Relaxed point defects in Ag2HgGeTe2Se2 (C2)

Each is one defect in a periodic cell, named by the atoms that it adds and removes. Nearby atoms may have rearranged, and its site needn't be the most stable one. Unless it was free, the lattice is the bulk crystal's, which may come from another functional.

Cu in place of one Hg atom (Ag12CuGe6Hg5Se12Te12, charge -1), relaxed in r2SCAN+rVV10:
48
Lattice="-4.1194 9.1623 -5.5226 4.1194 9.1623 5.5226 5.2597 0 -10.9606" pbc="T T T"
Se 1.755 7.662 -14.517
Ag 2.775 6.309 -12.556
Ag 2.723 12.521 -12.595
Te 0.794 10.515 -11.932
Te 2.986 7.438 -10.058
Te 2.988 13.552 -10.066
Ag 1.058 9.465 -9.429
Se 5.811 4.512 -9.144
Se -0.922 7.736 -9.017
Se 5.836 10.74 -9.019
Ge 3.978 5.766 -8.278
Ge 3.972 18.102 -8.305
Ge 3.93 11.925 -8.22
Se 2.041 4.634 -7.449
Se 2.046 10.713 -7.403
Ag 0.09 6.406 -7.042
Ag 6.849 9.473 -6.993
Ag 0.006 12.389 -7.04
Te 4.936 7.421 -6.453
Te -2.09 10.656 -6.354
Te 4.877 13.56 -6.39
Hg 2.638 2.707 -5.486
Hg 2.637 8.698 -5.483
Hg 2.634 14.979 -5.488
Te 7.365 10.654 -4.621
Te 0.393 13.561 -4.578
Te 0.338 7.422 -4.514
Ag -1.581 9.475 -3.981
Ag 5.175 6.403 -3.925
Ag 5.276 12.39 -3.928
Se 3.227 10.717 -3.572
Se 3.227 4.63 -3.518
Ge 1.342 11.925 -2.75
Ge 1.293 5.766 -2.69
Ge 1.302 18.103 -2.668
Se 6.194 7.737 -1.956
Se -0.563 10.737 -1.953
Se -0.54 4.512 -1.825
Ag 4.211 9.465 -1.547
Te 2.285 7.438 -0.911
Te 2.284 13.55 -0.903
Cu 0.008 2.888 -0.005
Hg 0.006 8.78 -0.002
Hg 0.006 14.934 -0.006
Te 4.483 10.514 0.958
Ag 2.495 6.309 1.586
Ag 2.558 12.518 1.623
Se 3.518 7.663 3.546

Cu in place of one Hg atom (Ag12CuGe6Hg5Se12Te12, charge +1, atomic moments summing to 1.5 μB), loosely relaxed in r2SCAN+rVV10:
48
Lattice="-4.1194 9.1623 -5.5226 4.1194 9.1623 5.5226 5.2597 0 -10.9606" pbc="T T T"
Se 1.73 7.689 -14.509
Ag 2.722 6.277 -12.585
Ag 2.7 12.483 -12.631
Te 0.776 10.555 -11.893
Cu 5.246 2.939 -10.959
Hg 5.252 8.894 -10.957
Hg 5.252 14.953 -10.955
Te 2.99 7.467 -10.108
Te 2.988 13.525 -10.099
Ag 1.087 9.427 -9.419
Se 5.81 4.538 -9.137
Se -0.934 7.79 -8.968
Se 5.816 10.755 -8.944
Ge 3.963 5.813 -8.311
Ge 3.978 18.166 -8.274
Ge 3.898 11.957 -8.203
Se 2.053 4.601 -7.518
Se 2.007 10.731 -7.402
Ag 0.053 6.282 -7.131
Ag 6.744 9.315 -6.998
Ag -0.059 12.332 -6.98
Te 4.874 7.346 -6.356
Te 4.832 13.602 -6.371
Te -2.158 10.644 -6.242
Hg 2.62 2.773 -5.475
Hg 2.62 8.79 -5.476
Hg 2.625 15.104 -5.474
Te 7.399 10.638 -4.717
Te 0.367 7.342 -4.604
Te 0.414 13.603 -4.59
Ag -1.496 9.318 -3.967
Ag 5.31 12.334 -3.979
Ag 5.196 6.281 -3.835
Se 3.239 10.736 -3.559
Se 3.194 4.601 -3.439
Ge 1.347 11.959 -2.756
Ge 1.267 18.167 -2.683
Ge 1.282 5.81 -2.649
Se 6.183 7.782 -1.991
Se -0.569 10.753 -2.016
Se -0.566 4.532 -1.827
Ag 4.163 9.416 -1.554
Te 2.252 7.469 -0.856
Te 2.256 13.531 -0.864
Te 4.466 10.544 0.927
Ag 2.526 6.281 1.62
Ag 2.552 12.479 1.662
Se 3.517 7.686 3.551

Cu in place of one Hg atom (Ag12CuGe6Hg5Se12Te12, atomic moments summing to 0.7 μB), loosely relaxed in r2SCAN+rVV10:
48
Lattice="-4.1194 9.1623 -5.5226 4.1194 9.1623 5.5226 5.2597 0 -10.9606" pbc="T T T"
Se 1.763 7.67 -14.529
Ag 2.716 6.293 -12.562
Ag 2.748 12.479 -12.621
Te 0.795 10.538 -11.93
Te 3.007 7.462 -10.086
Te 2.996 13.524 -10.088
Ag 1.098 9.455 -9.449
Se 5.842 4.539 -9.13
Se -0.912 7.783 -8.981
Se 5.81 10.736 -8.944
Ge 3.992 5.798 -8.306
Ge 3.997 18.125 -8.3
Ge 3.903 11.95 -8.191
Se 2.077 4.613 -7.497
Se 2.011 10.712 -7.399
Ag 0.075 6.297 -7.116
Ag -0.044 12.348 -7.016
Ag 6.768 9.371 -6.948
Te 4.909 7.357 -6.384
Te 4.842 13.587 -6.362
Te -2.153 10.656 -6.307
Hg 2.637 2.73 -5.486
Hg 2.635 8.75 -5.485
Hg 2.636 15.109 -5.484
Te 7.431 10.662 -4.667
Te 0.361 7.356 -4.587
Te 0.429 13.588 -4.61
Ag -1.495 9.372 -4.019
Ag 5.317 12.35 -3.954
Ag 5.196 6.299 -3.854
Se 3.262 10.714 -3.572
Se 3.197 4.612 -3.473
Ge 1.369 11.95 -2.78
Ge 1.284 5.8 -2.665
Ge 1.273 18.122 -2.673
Se 6.185 7.783 -1.988
Se -0.538 10.737 -2.024
Se -0.568 4.543 -1.844
Ag 4.177 9.457 -1.523
Te 2.266 7.462 -0.882
Te 2.272 13.524 -0.881
Cu 0.011 2.969 -0.01
Hg 0.007 8.872 -0.004
Hg 0.005 14.94 -0.004
Te 4.478 10.54 0.959
Ag 2.552 6.293 1.592
Ag 2.522 12.48 1.651
Se 3.508 7.668 3.56
